Relaxed structures: amorphous SiO2/HfO2 with an oxide layer of 75% Nd and 25% V

Each slab has the added oxide between SiO2 below and HfO2 above. Learned potentials melted, quenched and relaxed it. DFT then relaxed only its middle, for up to 12 steps.

A slab (Hf24Nd6O110Si24V2), relaxed in r2SCAN:
166
Lattice="10.5 0 0 0 10.5 0 0 0 30" pbc="T T F"
O 6.931 1.698 5.369
O 6.355 4.455 5.598
O 7.755 9.486 5.593
O 8.863 3.273 5.718
O 6.727 7.056 5.868
Si 7.271 3.165 6.013
O 9.401 7.14 5.956
Si 6.895 0.259 6.17
O 0.881 2.665 6.206
O 5.298 10.439 6.172
O 4.234 6.1 6.283
Si 8.002 7.991 6.254
Si 5.842 5.8 6.413
O 1.516 6.285 6.421
O 3.029 1.208 6.79
O 3.01 3.944 6.813
Si 10.006 3.238 6.855
Si 2.876 5.554 7.006
Si 10.464 6.344 6.962
Si 2.219 2.569 7.124
O 10.113 4.796 7.301
Si 4.367 0.51 7.376
O 7.133 3.147 7.625
O 7.339 0.576 7.729
O 8.03 8.326 7.839
O 6.109 5.636 8.001
O 9.803 2.257 8.173
O 5.075 1.674 8.278
O 4.183 9.731 8.338
O 10.271 7.116 8.386
Si 6.678 1.872 8.496
O 2.779 5.827 8.606
O 1.797 2.549 8.704
Si 8.895 7.682 9.044
O 5.888 8.046 9.152
Si 6.295 6.495 9.338
Si 0.327 2.376 9.425
Si 4.654 8.94 9.642
O 7.886 6.543 9.728
O 7.077 1.919 10.014
Si 3.465 6.24 10.069
O 3.504 7.927 10.195
O 9.339 8.727 10.171
O 5.109 5.894 10.28
O 0.34 1.052 10.362
O 10.241 3.57 10.377
O 5.138 9.859 10.891
O 2.807 5.823 11.437
Si 6.669 2.344 11.525
Si 9.009 8.815 11.748
O 5.236 2.971 11.778
Si 9.479 3.556 11.828
O 7.87 3.383 11.889
O 7.397 8.854 11.885
Si 0.123 0.89 11.964
Si 6.178 9.9 12.162
O 9.604 10.193 12.32
O 6.711 0.917 12.353
O 9.788 4.95 12.547
O 9.762 7.588 12.493
O 10.059 2.256 12.602
O 1.531 0.555 12.652
Nd 3.72 7.348 13.029
Si 10.181 6.28 13.326
O 5.373 9.372 13.457
Nd 3.994 2.763 13.602
O 1.268 6.191 13.728
O 2.319 8.819 13.817
O 1.859 3.48 13.956
Si 1.971 10.352 14.053
O 3.718 5.223 14.266
Si 2.102 4.968 14.422
O 3.275 0.73 14.49
O 7.789 8.541 14.614
O 9.374 6.323 14.747
O 7.93 1.256 14.776
O 5.933 3.395 15.062
O 5.071 7.315 15.095
O 0.994 0.059 15.378
Hf 5.78 9.103 15.53
V 6.697 1.945 15.655
V 8.519 7.521 15.706
O 5.482 0.747 15.815
O 1.872 5.134 16.059
Nd 5.254 5.423 16.239
Nd 9.385 0.273 16.311
O 7.36 6.572 16.61
O 9.747 8.405 16.573
Nd 3.025 0.504 16.78
O 3.423 3.031 16.808
O 0.663 2.831 16.92
Si 1.958 3.779 16.922
O 4.341 9.085 17.043
O 7.243 9.141 16.962
O 7.51 2.16 17.155
O 9.718 1.01 18.511
O 2.054 4.197 18.538
O 5.366 6.712 18.473
O 2.171 9.541 18.502
O 5.534 4.09 18.551
Hf 7.274 7.82 18.562
O 8.942 6.509 18.715
O 2.307 6.871 18.736
Nd 0.274 8.056 18.744
O 5.316 1.518 18.761
O 2.179 1.64 18.81
O 8.941 3.657 18.904
Hf 3.86 8.248 18.913
Hf 0.275 2.79 18.979
Hf 7.098 2.834 19.058
Hf 3.812 2.934 19.09
O 5.862 9.075 19.424
O 8.599 9.114 19.36
Hf 5.525 5.572 20.246
Hf 2.037 0.215 20.268
Hf 5.417 0.246 20.327
Hf 9.258 0.174 20.298
Hf 9.021 5.329 20.274
Hf 2.042 5.593 20.263
O 0.37 4.319 20.364
O 7.341 1.331 20.533
O 7.158 4.261 20.533
O 3.774 4.371 20.466
O 0.412 9.577 20.513
O 3.716 9.611 20.488
O 7.198 6.831 20.631
O 0.324 1.64 20.741
O 0.322 6.774 20.727
O 3.894 6.906 20.733
O 3.806 1.656 20.772
O 2.061 0.46 22.394
O 5.564 0.461 22.393
O 9.059 0.455 22.391
O 2.055 5.709 22.392
O 5.562 5.711 22.389
O 9.065 5.704 22.39
O 2.062 2.986 22.582
O 5.561 2.987 22.58
O 9.061 2.98 22.586
O 2.061 8.235 22.583
O 5.561 8.237 22.581
O 9.063 8.232 22.583
Hf 0.311 1.867 22.875
Hf 3.811 1.87 22.875
Hf 7.31 1.867 22.876
Hf 0.311 7.115 22.876
Hf 3.81 7.121 22.872
Hf 7.31 7.119 22.87
Hf 2.061 4.453 23.974
Hf 5.561 4.454 23.971
Hf 9.061 4.452 23.974
Hf 2.062 9.702 23.975
Hf 5.562 9.703 23.974
Hf 9.061 9.701 23.974
O 0.309 0.492 24.346
O 3.811 0.495 24.346
O 7.312 0.494 24.35
O 3.809 5.745 24.342
O 7.31 5.746 24.342
O 0.312 3.302 24.401
O 3.812 3.304 24.4
O 7.308 3.305 24.401
O 0.308 5.743 24.351
O 0.312 8.552 24.402
O 3.812 8.553 24.402
O 7.31 8.553 24.397

A slab (Hf24Nd6O110Si24V2), relaxed in r2SCAN:
166
Lattice="10.5 0 0 0 10.5 0 0 0 30" pbc="T T F"
O 0.493 5.216 5.344
O 2.573 7.153 5.531
O 10.473 7.84 5.786
O 10.097 2.412 5.947
Si 1.056 6.641 5.969
O 5.292 7.533 6.051
O 3.752 9.564 6.083
O 7.954 8.522 6.197
Si 0.107 3.94 6.335
O 7.368 5.939 6.411
Si 3.743 7.962 6.383
O 5.491 1.182 6.55
Si 6.806 7.455 6.667
Si 9.496 8.738 6.739
O 10.063 10.273 6.674
O 2.925 1.389 6.822
Si 4.159 0.345 6.976
O 1.523 3.655 7.04
O 8.011 1.134 7.083
Si 9.605 1.288 7.055
O 6.892 3.44 7.204
O 9.396 4.462 7.273
Si 7.82 4.749 7.437
Si 6.64 1.864 7.481
O 1.114 6.364 7.561
Si 2.595 2.684 7.713
O 3.295 7.754 7.948
O 3.906 3.559 8.032
O 6.683 7.696 8.278
O 9.544 8.254 8.3
O 10.08 1.79 8.549
O 5.128 5.672 8.5
O 4.412 10.347 8.512
Si 2.109 6.927 8.693
O 6.284 1.548 9.046
O 7.615 5.301 8.955
O 2.072 2.208 9.149
Si 4.027 4.717 9.153
Si 6.416 6.373 9.163
O 2.753 5.677 9.491
O 0.77 10.252 9.46
Si 5.635 0.181 9.598
Si 0.713 1.383 9.637
Si 10.455 8.837 9.568
O 1.198 7.758 9.771
O 6.91 9.7 9.879
O 4.432 3.982 10.543
O 6.087 6.776 10.652
O 9.361 8.972 10.754
O 5.09 0.411 11.091
O 0.21 1.801 11.124
Si 7.873 9.561 11.191
O 3.077 1.851 11.588
Si 3.657 3.372 11.854
O 2.952 9.51 11.945
Si 3.744 0.398 12.021
O 2.436 4.505 12.021
O 8.023 0.333 12.14
Si 6.621 6.952 12.18
O 7.311 8.438 12.25
O 7.871 5.935 12.354
Nd 3.175 7.257 12.561
O 10.358 4.941 12.68
Si 0.178 1.655 12.754
O 5.298 6.839 13.047
O 4.571 3.337 13.171
Si 1.271 4.343 13.18
O 0.514 0.195 13.299
O 1.243 2.732 13.41
Si 9.127 5.797 13.392
O 4.266 0.543 13.543
O 9.306 2.229 13.532
Nd 6.393 1.542 13.598
O 9.779 7.209 13.843
Nd 9.089 9.437 14.141
O 1.886 5.086 14.468
O 2.518 7.902 14.472
O 8.541 5.017 14.661
Nd 2.425 10.135 14.804
O 7.051 10.298 14.803
Si 9.279 2.331 15.178
Nd 3.693 3.639 15.443
O 7.727 2.623 15.515
O 6.701 7.559 15.584
O 9.669 0.889 15.746
O 0.395 9.098 15.686
O 5.286 1.963 15.802
Nd 0.822 6.821 15.817
O 10.379 3.349 15.88
O 5.601 4.65 15.922
Hf 7.207 5.74 16.052
O 2.663 1.669 16.287
Hf 6.46 9.313 16.448
O 4.481 9.84 16.442
V 6.554 2.284 16.935
O 9.222 6.55 16.897
O 8.508 9.185 16.916
Hf 10.273 10.121 17.251
O 7.121 0.81 17.538
V 0.573 3.29 17.491
O 1.993 4.261 17.588
Hf 3.674 0.603 17.675
O 1.833 9.989 17.685
O 2.076 7.137 17.799
O 6.971 6.054 18.018
O 7.017 3.397 18.141
O 0.504 1.678 18.176
O 9.976 4.123 18.427
Hf 8.457 7.581 18.366
O 5.074 1.76 18.517
O 6.483 8.593 18.465
O 10.283 8.674 18.75
O 4.489 4.91 19.035
Hf 2.783 5.834 19.082
Hf 1.913 8.791 19.296
O 3.732 9.837 19.344
Hf 6.319 5.082 19.63
O 8.728 1.204 19.695
Hf 6.738 1.518 19.734
O 8.692 6.223 19.923
O 3.476 7.458 19.958
Hf 5.252 8.599 20.113
Hf 0.041 1.424 20.257
Hf 10.172 5.076 20.292
O 1.173 6.302 20.331
O 0.769 3.269 20.616
O 6.669 3.302 20.649
O 6.167 6.824 20.629
O 1.153 10.3 20.558
O 6.296 10.291 20.645
O 5.051 1.513 22.31
O 10.302 1.51 22.306
O 5.051 5.017 22.312
O 10.303 5.012 22.302
O 5.05 8.513 22.313
O 10.3 8.511 22.303
O 2.331 1.51 22.509
O 7.581 1.509 22.496
O 2.332 5.008 22.506
O 7.581 5.01 22.497
O 2.331 8.511 22.508
O 7.578 8.507 22.504
Hf 1.218 3.259 22.791
Hf 6.466 3.259 22.787
Hf 1.219 6.76 22.788
Hf 6.464 6.757 22.795
Hf 1.217 10.259 22.791
Hf 6.466 10.259 22.79
Hf 3.805 1.51 23.898
Hf 9.052 1.507 23.888
Hf 3.804 5.009 23.898
Hf 9.054 5.007 23.887
Hf 3.804 8.51 23.899
Hf 9.055 8.506 23.889
O 2.659 3.26 24.323
O 5.101 3.263 24.264
O 7.908 3.257 24.311
O 10.349 3.262 24.262
O 2.658 6.76 24.319
O 5.101 6.76 24.274
O 7.909 6.755 24.317
O 10.35 6.757 24.259
O 2.66 10.26 24.322
O 5.103 10.262 24.268
O 7.909 10.26 24.312
O 10.35 10.256 24.262

A slab (Hf24Nd6O110Si24V2), relaxed in r2SCAN:
166
Lattice="10.5 0 0 0 10.5 0 0 0 30" pbc="T T F"
O 1.396 0.926 5.472
O 4.021 1.155 5.513
O 2.792 8.955 5.519
O 6.609 2.054 5.667
O 0.823 3.657 5.777
Si 2.76 0.124 5.932
O 9.337 1.757 5.919
O 4.731 3.863 6.042
O 4.261 6.503 5.969
Si 0.438 2.083 6.162
Si 5.057 2.26 6.2
Si 2.963 7.455 6.349
O 1.676 6.366 6.366
O 9.622 5.495 6.578
Si 7.914 2.068 6.672
Si 0.707 5.04 6.716
Si 5.08 5.308 6.767
O 6.716 5.609 6.78
Si 8.201 5.135 7.349
O 8.079 3.522 7.376
O 2.84 0.066 7.551
O 0.707 1.94 7.744
O 5.08 1.998 7.813
O 3.342 8.028 7.826
O 7.493 1.018 7.863
O 5.368 9.921 8.126
O 1.086 4.467 8.228
O 4.499 5.243 8.296
Si 3.788 9.513 8.32
Si 6.01 0.874 8.542
O 8.447 5.785 8.806
Si 0.792 3.009 8.947
O 9.23 8.336 9.198
Si 9.246 6.774 9.742
O 9.921 2.995 9.849
Si 4.15 5.481 9.882
O 3.499 9.695 9.915
O 9.972 0.396 10.05
O 0.291 6.327 9.968
O 1.133 8.748 10.017
O 6.284 0.878 10.106
O 1.788 2.406 10.055
O 2.966 6.592 10.149
Si 10.116 9.296 10.183
O 3.602 4.039 10.265
Si 1.522 7.228 10.588
Si 9.723 1.758 10.89
O 5.443 5.643 10.879
O 3.962 1.49 11.036
Si 3.014 2.801 11.032
O 8.435 6.716 11.132
Si 3.456 10.475 11.33
Si 6.625 1.658 11.461
O 8.238 1.971 11.514
O 5.937 3.089 11.508
O 9.489 8.986 11.669
O 6.853 8.617 12.034
Si 5.95 4.628 12.1
Si 8.3 7.946 12.144
O 2.1 0.259 12.175
O 1.318 7.374 12.159
O 0.049 1.877 12.311
O 4.405 9.636 12.322
O 2.637 3.227 12.551
O 6.45 0.653 12.717
O 7.41 4.839 12.69
Si 5.911 9.602 12.918
Si 1.03 0.882 13.261
O 4.802 4.612 13.275
O 8.797 7.599 13.648
Nd 8.762 3.362 13.726
Hf 0.319 8.14 13.721
O 0.213 10.106 13.707
Si 3.644 3.53 13.827
O 4.451 2.225 14.319
O 5.881 9.148 14.434
O 1.435 1.696 14.598
O 1.393 7.047 14.788
O 3.059 4.316 15.129
O 10.308 3.92 15.367
O 7.391 3.995 15.357
Nd 4.404 0.285 15.668
Nd 7.636 7.886 15.835
O 2.274 9.749 15.85
O 9.157 1.535 15.872
O 10.151 8.89 15.976
Nd 5.257 4.187 16.206
O 6.791 0.095 16.26
Nd 1.332 5.592 16.329
Hf 0.582 2.205 16.426
O 9.225 6.268 16.378
O 5.597 6.699 16.537
Hf 8.661 4.473 16.81
V 1.015 9.289 16.876
V 7.909 1.039 17.022
O 4.327 2.072 17.002
O 1.908 7.683 17.38
O 0.777 0.538 17.558
O 7.172 2.447 17.554
O 1.831 3.17 17.813
O 9.896 3.319 17.899
O 7.114 8.414 17.997
Hf 5.242 7.675 18.198
O 4.416 9.508 18.157
O 7.501 4.888 18.323
O 4.476 4.427 18.359
O 8.279 0.316 18.595
Hf 3.667 2.593 18.732
O 0.445 9.005 18.726
O 0.816 5.682 18.9
O 3.54 6.916 19.334
Hf 1.587 7.465 19.313
Hf 0.633 3.742 19.533
O 2.624 1.102 19.667
O 5.229 1.569 19.667
Hf 7.936 9.024 19.742
O 5.988 6.659 19.835
Hf 0.761 0.171 19.925
Nd 7.771 2.279 19.939
O 8.811 7.275 19.885
O 10.317 1.895 20.016
Hf 4.286 10.358 20.009
Hf 4.448 5.304 20.14
Hf 7.791 5.66 20.098
O 2.684 4.012 20.401
O 9.292 4.211 20.505
O 2.433 9.205 20.531
O 6.075 9.388 20.529
O 6.165 4.16 20.621
O 9.573 9.712 20.674
O 0.795 0.227 22.213
O 4.305 0.227 22.215
O 7.795 0.228 22.215
O 0.8 5.479 22.212
O 4.303 5.476 22.214
O 7.797 5.478 22.214
O 0.8 2.947 22.402
O 4.302 2.946 22.404
O 7.804 2.948 22.406
O 0.795 8.199 22.416
O 4.299 8.198 22.413
O 7.793 8.197 22.414
Hf 2.551 4.061 22.691
Hf 6.052 4.064 22.691
Hf 9.551 4.062 22.692
Hf 2.547 9.309 22.697
Hf 6.047 9.314 22.702
Hf 9.544 9.311 22.699
Hf 0.798 1.475 23.796
Hf 4.299 1.475 23.797
Hf 7.799 1.476 23.799
Hf 0.796 6.721 23.802
Hf 4.298 6.722 23.802
Hf 7.794 6.722 23.803
O 2.547 0.176 24.169
O 6.048 0.179 24.178
O 9.545 0.176 24.172
O 2.548 2.617 24.215
O 6.05 2.622 24.217
O 9.552 2.62 24.221
O 2.547 5.422 24.168
O 6.048 5.425 24.172
O 9.548 5.424 24.17
O 2.547 7.865 24.225
O 6.045 7.869 24.231
O 9.543 7.866 24.226

A slab (Hf24Nd6O110Si24V2), relaxed in r2SCAN:
166
Lattice="10.5 0 0 0 10.5 0 0 0 30" pbc="T T F"
O 1.267 0.123 5.434
O 0.49 7.967 5.539
O 6.557 0.323 5.629
O 2.345 2.781 5.606
O 3.813 0.568 5.746
O 9.202 10.196 5.675
O 9.549 5.747 5.927
O 5.148 8.707 6.035
Si 0.176 9.542 6.006
Si 2.338 1.19 6.064
O 1.743 5.409 6.092
O 7.135 4.186 6.252
O 4.388 4.452 6.319
Si 0.481 6.482 6.325
O 7.004 6.656 6.348
Si 5.132 10.328 6.292
Si 2.765 4.144 6.462
Si 8.097 5.47 6.628
Si 7.849 10.387 6.56
Si 6.256 7.944 6.967
Si 5.749 4.013 7.143
O 7.51 8.94 7.23
O 1.971 1.234 7.647
O 0.181 9.492 7.621
O 5.652 2.505 7.697
O 7.8 0.941 7.821
O 5.297 0.058 7.917
O 0.517 6.892 7.899
O 2.685 3.723 8.032
O 8.501 5.274 8.203
O 5.387 7.601 8.297
Si 6.307 1.23 8.469
O 5.978 4.854 8.533
Si 0.326 8.301 8.689
Si 2.272 2.344 8.777
Si 7.409 5.014 9.349
O 1.692 8.326 9.56
O 3.511 1.925 9.722
Si 5.64 7.061 9.826
O 9.602 8.225 9.79
O 1.2 3.012 9.873
O 6.031 1.241 10.055
O 7.109 6.435 10.085
O 7.952 3.852 10.247
O 4.493 6.014 10.379
O 1.502 5.765 10.498
Si 4.525 1.147 10.702
Si 1.778 7.329 10.839
O 3.865 10.181 10.791
O 5.583 8.296 10.868
Si 1.405 4.192 11.002
Si 9.565 8.287 11.429
O 3.04 7.865 11.669
Si 4.324 8.888 11.651
V 4.425 4.986 11.84
O 2.813 4.008 11.856
O 5.796 4.145 11.936
O 0.601 7.844 11.861
O 9.528 9.846 11.878
O 4.675 1.693 12.209
O 0.364 4.01 12.243
Nd 8.258 3.861 12.423
O 8.672 7.348 12.371
O 8.395 1.707 12.691
Si 8.617 0.189 13.018
O 2.236 1.353 13.161
O 4.384 5.947 13.17
O 4.459 9.263 13.164
O 7.285 9.861 13.286
Nd 1.528 9.613 13.358
Si 3.789 1.665 13.569
Hf 1.659 3.516 13.886
O 7.598 5.501 13.865
Si 8.596 6.725 13.938
O 9.79 0.114 14.21
O 3.623 3.093 14.33
O 10.061 6.314 14.489
O 4.429 0.718 14.713
Hf 5.864 9.673 14.676
O 0.268 2.55 14.9
O 1.962 8.129 14.89
O 8.118 7.965 14.97
O 1.967 5.041 15.098
Si 10.425 1.056 15.425
Nd 4.324 6.114 15.513
O 1.313 0.214 15.6
O 5.351 8.071 15.59
O 6.701 0.466 16.065
Hf 0.774 6.264 16.171
O 5.272 4.234 16.603
V 8.723 7.842 16.643
O 10.438 8.265 16.639
O 9.518 0.986 16.733
Hf 1.954 9.107 16.661
Nd 4.734 1.728 16.827
O 8.836 6.273 16.964
O 2.621 7.081 17.008
O 3.466 10.186 17.345
Hf 7.895 0.368 17.757
O 7.737 8.761 17.771
O 0.708 5.572 18.01
Si 5.629 4.744 18.108
O 4.888 6.202 18.297
O 2.496 1.862 18.424
O 5.933 0.584 18.494
O 7.154 4.984 18.525
O 1.617 8.793 18.7
O 5.099 3.396 18.957
Hf 3.096 6.982 18.985
O 8.062 1.821 19.089
O 2.823 5.017 19.43
Hf 3.066 10.381 19.369
O 9.537 9.975 19.455
O 4.078 8.634 19.686
Hf 3.198 3.033 19.766
Nd 6.321 8.639 19.897
O 9.676 4.013 19.99
Hf 0.742 5.256 20.027
O 9.752 6.77 20.145
Hf 6.267 1.758 20.217
Hf 8.066 5.194 20.238
O 4.183 1.296 20.321
Nd 10.109 1.709 20.271
Hf 0.21 8.615 20.282
O 1.782 7.046 20.67
O 1.53 10.424 20.717
O 1.524 3.334 20.8
O 7.089 6.839 20.836
O 6.999 0.036 20.877
O 7.079 3.523 20.877
O 5.646 5.221 22.445
O 0.402 1.722 22.454
O 5.649 1.727 22.459
O 0.394 5.226 22.458
O 0.395 8.716 22.46
O 5.649 8.717 22.453
O 8.175 1.724 22.648
O 2.92 5.221 22.646
O 2.923 8.719 22.648
O 2.926 1.72 22.653
O 8.173 5.224 22.657
O 8.174 8.725 22.66
Hf 1.81 3.471 22.937
Hf 7.059 3.474 22.938
Hf 1.805 6.971 22.942
Hf 7.061 6.973 22.938
Hf 1.811 10.47 22.939
Hf 7.062 10.474 22.943
Hf 4.394 1.721 24.042
Hf 9.646 1.723 24.037
Hf 4.396 5.22 24.029
Hf 9.644 5.223 24.045
Hf 4.395 8.718 24.035
Hf 9.646 8.722 24.047
O 0.439 3.474 24.41
O 5.689 3.478 24.41
O 0.438 6.973 24.419
O 5.688 6.967 24.406
O 0.439 10.473 24.41
O 5.688 10.47 24.411
O 3.248 3.472 24.463
O 8.497 3.471 24.467
O 3.248 6.971 24.462
O 8.496 6.974 24.472
O 3.248 10.469 24.466
O 8.499 10.479 24.471

A slab (Hf24Nd6O110Si24V2), relaxed in r2SCAN:
166
Lattice="10.5 0 0 0 10.5 0 0 0 30" pbc="T T F"
O 7.506 3.908 5.358
O 5.923 6.235 5.548
O 10.264 2.8 5.636
Si 8.931 3.667 6.144
Si 6.281 4.722 6.12
O 4.933 3.802 6.191
O 3.517 6.931 6.177
O 5.306 8.948 6.19
O 1.143 0.468 6.266
O 2.437 2.69 6.272
Si 5.055 7.336 6.414
O 4.754 1.205 6.484
O 9.44 5.187 6.454
Si 0.943 2.064 6.551
O 1.452 8.335 6.672
Si 3.985 2.627 6.821
O 1.377 5.684 6.997
Si 4.836 10.209 7.148
Si 2.263 7.018 7.18
Si 1.723 9.815 7.251
O 8.547 2.899 7.527
O 6.855 5.044 7.609
O 3.308 9.922 7.576
Si 10.419 5.594 7.676
O 5.298 7.05 8.001
O 0.447 2.175 8.121
O 3.798 2.827 8.425
O 10.167 6.987 8.452
O 5.816 10.239 8.454
Si 6.586 6.3 8.593
Si 9.658 3 8.706
O 7.691 7.498 8.658
O 1.031 9.946 8.672
O 2.628 7.058 8.761
O 10.247 4.505 8.858
Si 9.058 7.445 9.552
Si 3.244 3.395 9.873
O 2.353 4.811 9.991
O 9.204 2.492 10.143
O 6.213 5.838 10.083
Si 0.86 9.134 10.077
Si 5.85 10.165 10.073
Si 2.52 6.443 10.216
O 9.735 8.859 10.168
O 4.647 3.761 10.546
O 2.444 2.185 10.637
O 4.983 8.905 10.593
O 5.205 1.04 10.687
O 1.364 7.607 10.718
O 7.336 10.106 10.78
O 8.899 6.584 10.872
Si 5.868 4.642 11.107
O 3.832 6.646 11.1
O 7.206 3.789 11.182
O 1.372 10.183 11.17
Si 8.578 3.05 11.559
Si 2.026 1.063 11.772
Si 4.605 7.899 11.825
Si 7.602 0.194 12.3
Si 4.924 1.138 12.287
O 8.134 1.703 12.348
O 3.417 0.585 12.53
O 9.559 3.927 12.451
Nd 9.682 7.794 12.543
O 5.332 5.033 12.61
O 6.025 7.516 12.567
O 1.028 1.545 12.902
O 3.576 8.449 12.888
O 6.08 0.205 12.991
O 5.01 2.576 12.958
O 2.736 4.094 13.114
O 8.676 9.849 13.158
Si 4.305 3.996 13.322
Nd 0.656 3.456 13.917
Si 6.497 7.384 14.126
O 8.133 7.496 14.148
O 0.628 8.645 14.48
Nd 3.581 9.405 14.828
O 0.072 5.922 14.875
O 4.466 4.066 15.005
O 6.381 6.02 15.046
O 5.577 8.369 15.033
O 3.995 1.205 15.196
O 2.691 6.917 15.19
V 1.07 7.24 15.418
Nd 9.428 10.105 15.494
O 10.065 2.008 15.69
V 3.819 2.675 15.882
O 2.114 2.993 16.146
Nd 8.488 6.056 16.084
Nd 4.674 6.427 16.519
O 7.869 3.938 16.688
O 8.355 8.43 16.85
O 0.832 0.055 16.916
O 0.69 7.738 16.997
O 3.748 8.46 17.045
Hf 0.682 2.01 17.257
O 4.662 2.634 17.335
O 3.15 5.422 18.331
O 5.996 7.413 18.313
O 9.075 5.565 18.375
O 9.193 10.425 18.409
Hf 0.826 9.233 18.519
Hf 7.995 3.842 18.556
O 2.752 10.351 18.622
O 9.83 2.59 18.725
O 5.963 4.633 18.694
Hf 7.781 8.809 18.701
O 6.026 10.036 18.681
O 2.22 2.601 18.937
Hf 4.061 3.72 18.947
Hf 4.256 8.862 18.877
O 2.145 8.031 19.413
O 9.85 8.151 19.4
O 7.479 2.143 19.702
Hf 9.28 1.061 20.009
Hf 2.679 1.06 20.134
Hf 6.047 6.213 20.056
Hf 2.603 6.26 20.113
Hf 6.027 0.859 20.2
O 4.481 2.172 20.188
Hf 9.432 6.348 20.16
O 0.712 0.178 20.319
O 4.388 7.391 20.304
O 7.63 7.465 20.258
O 7.832 4.939 20.604
O 0.768 5.423 20.558
O 7.785 10.239 20.647
O 4.191 4.886 20.662
O 4.272 10.188 20.67
O 2.517 0.935 22.284
O 6.017 0.939 22.284
O 9.518 0.934 22.285
O 2.515 6.183 22.268
O 6.013 6.187 22.267
O 9.519 6.183 22.271
O 2.516 3.653 22.469
O 6.018 3.658 22.471
O 9.52 3.654 22.467
O 2.516 8.908 22.475
O 6.018 8.912 22.479
O 9.516 8.908 22.475
Hf 4.266 4.769 22.75
Hf 7.77 4.77 22.748
Hf 0.769 4.77 22.75
Hf 0.767 10.022 22.767
Hf 4.267 10.022 22.766
Hf 7.768 10.024 22.768
Hf 2.517 2.185 23.866
Hf 6.018 2.188 23.866
Hf 9.519 2.188 23.866
Hf 2.515 7.429 23.857
Hf 6.016 7.43 23.857
Hf 9.516 7.431 23.858
O 0.77 0.888 24.243
O 4.268 0.888 24.242
O 7.768 0.89 24.243
O 0.77 6.134 24.227
O 4.265 6.133 24.225
O 7.765 6.135 24.221
O 0.767 3.332 24.285
O 4.266 3.331 24.282
O 7.77 3.333 24.281
O 0.765 8.575 24.288
O 4.265 8.574 24.287
O 7.767 8.576 24.29
